Relaxed structures from a DFT study of MoSi2 (I4/mmm); C11b structure, in hydrostatic tension

They can include metastable forms, forms that only their symmetry keeps from distorting, and reference structures, such as a clean host or a free molecule. Many lattices were held, and may come from another functional.

The crystal (MoSi2), relaxed in r2SCAN with its hydrostatic tensile strain held at 0.8%:
{"group": "I4/mmm", "cell": {"a": 3.23, "c": 7.87}, "sites": [["Mo", "2a", 0, 0, 0], ["Si", "4e", 0, 0, 0.3357]]}

The crystal (MoSi2), relaxed in r2SCAN with its hydrostatic tensile strain held at 2%:
{"group": "I4/mmm", "cell": {"a": 3.271, "c": 7.949}, "sites": [["Mo", "2a", 0, 0, 0], ["Si", "4e", 0, 0, 0.3363]]}

The crystal (MoSi2), relaxed in r2SCAN with its hydrostatic tensile strain held at 4%:
{"group": "I4/mmm", "cell": {"a": 3.339, "c": 8.085}, "sites": [["Mo", "2a", 0, 0, 0], ["Si", "4e", 0, 0, 0.3376]]}

The crystal (MoSi2), relaxed in r2SCAN with its hydrostatic tensile strain held at 6%:
{"group": "I4/mmm", "cell": {"a": 3.407, "c": 8.225}, "sites": [["Mo", "2a", 0, 0, 0], ["Si", "4e", 0, 0, 0.3391]]}

The crystal (MoSi2), relaxed in r2SCAN with its hydrostatic tensile strain held at 8%:
{"group": "I4/mmm", "cell": {"a": 3.473, "c": 8.372}, "sites": [["Mo", "2a", 0, 0, 0], ["Si", "4e", 0, 0, 0.3409]]}

The crystal (MoSi2), relaxed in r2SCAN with its hydrostatic tensile strain held at 10%:
{"group": "I4/mmm", "cell": {"a": 3.536, "c": 8.53}, "sites": [["Mo", "2a", 0, 0, 0], ["Si", "4e", 0, 0, 0.3431]]}

The crystal (MoSi2), relaxed in r2SCAN with its hydrostatic tensile strain held at 14%:
{"group": "I4/mmm", "cell": {"a": 3.607, "c": 9.124}, "sites": [["Mo", "2a", 0, 0, 0], ["Si", "4e", 0, 0, 0.3545]]}

The crystal (MoSi2), relaxed in r2SCAN with its hydrostatic tensile strain held at 12%:
{"group": "I4/mmm", "cell": {"a": 3.586, "c": 8.758}, "sites": [["Mo", "2a", 0, 0, 0], ["Si", "4e", 0, 0, 0.3473]]}

The crystal (MoSi2), relaxed in PBEsol with its hydrostatic tensile strain held at 0.8%:
{"group": "I4/mmm", "cell": {"a": 3.219, "c": 7.878}, "sites": [["Mo", "2a", 0, 0, 0], ["Si", "4e", 0, 0, 0.3355]]}

The crystal (MoSi2), relaxed in PBEsol with its hydrostatic tensile strain held at 2%:
{"group": "I4/mmm", "cell": {"a": 3.26, "c": 7.959}, "sites": [["Mo", "2a", 0, 0, 0], ["Si", "4e", 0, 0, 0.336]]}

The crystal (MoSi2), relaxed in PBEsol with its hydrostatic tensile strain held at 4%:
{"group": "I4/mmm", "cell": {"a": 3.327, "c": 8.098}, "sites": [["Mo", "2a", 0, 0, 0], ["Si", "4e", 0, 0, 0.3372]]}

The crystal (MoSi2), relaxed in PBEsol with its hydrostatic tensile strain held at 6%:
{"group": "I4/mmm", "cell": {"a": 3.394, "c": 8.241}, "sites": [["Mo", "2a", 0, 0, 0], ["Si", "4e", 0, 0, 0.3385]]}

The crystal (MoSi2), relaxed in PBEsol with its hydrostatic tensile strain held at 8%:
{"group": "I4/mmm", "cell": {"a": 3.459, "c": 8.39}, "sites": [["Mo", "2a", 0, 0, 0], ["Si", "4e", 0, 0, 0.34]]}

The crystal (MoSi2), relaxed in PBEsol with its hydrostatic tensile strain held at 10%:
{"group": "I4/mmm", "cell": {"a": 3.522, "c": 8.552}, "sites": [["Mo", "2a", 0, 0, 0], ["Si", "4e", 0, 0, 0.342]]}

The crystal (MoSi2), relaxed in PBEsol with its hydrostatic tensile strain held at 14%:
{"group": "I4/mmm", "cell": {"a": 3.598, "c": 9.119}, "sites": [["Mo", "2a", 0, 0, 0], ["Si", "4e", 0, 0, 0.3521]]}

The crystal (MoSi2), relaxed in PBEsol with its hydrostatic tensile strain held at 12%:
{"group": "I4/mmm", "cell": {"a": 3.572, "c": 8.776}, "sites": [["Mo", "2a", 0, 0, 0], ["Si", "4e", 0, 0, 0.3456]]}

The crystal (MoSi2), relaxed in RPBE with its hydrostatic tensile strain held at 0.8%:
{"group": "I4/mmm", "cell": {"a": 3.257, "c": 7.954}, "sites": [["Mo", "2a", 0, 0, 0], ["Si", "4e", 0, 0, 0.3354]]}

The crystal (MoSi2), relaxed in RPBE with its hydrostatic tensile strain held at 2%:
{"group": "I4/mmm", "cell": {"a": 3.298, "c": 8.036}, "sites": [["Mo", "2a", 0, 0, 0], ["Si", "4e", 0, 0, 0.336]]}

The crystal (MoSi2), relaxed in RPBE with its hydrostatic tensile strain held at 4%:
{"group": "I4/mmm", "cell": {"a": 3.367, "c": 8.175}, "sites": [["Mo", "2a", 0, 0, 0], ["Si", "4e", 0, 0, 0.3372]]}

The crystal (MoSi2), relaxed in RPBE with its hydrostatic tensile strain held at 6%:
{"group": "I4/mmm", "cell": {"a": 3.434, "c": 8.319}, "sites": [["Mo", "2a", 0, 0, 0], ["Si", "4e", 0, 0, 0.3386]]}

The crystal (MoSi2), relaxed in RPBE with its hydrostatic tensile strain held at 8%:
{"group": "I4/mmm", "cell": {"a": 3.5, "c": 8.471}, "sites": [["Mo", "2a", 0, 0, 0], ["Si", "4e", 0, 0, 0.3402]]}

The crystal (MoSi2), relaxed in RPBE with its hydrostatic tensile strain held at 10%:
{"group": "I4/mmm", "cell": {"a": 3.564, "c": 8.634}, "sites": [["Mo", "2a", 0, 0, 0], ["Si", "4e", 0, 0, 0.3423]]}

The crystal (MoSi2), relaxed in RPBE with its hydrostatic tensile strain held at 14%:
{"group": "I4/mmm", "cell": {"a": 3.634, "c": 9.239}, "sites": [["Mo", "2a", 0, 0, 0], ["Si", "4e", 0, 0, 0.3535]]}

The crystal (MoSi2), relaxed in RPBE with its hydrostatic tensile strain held at 12%:
{"group": "I4/mmm", "cell": {"a": 3.614, "c": 8.864}, "sites": [["Mo", "2a", 0, 0, 0], ["Si", "4e", 0, 0, 0.3462]]}
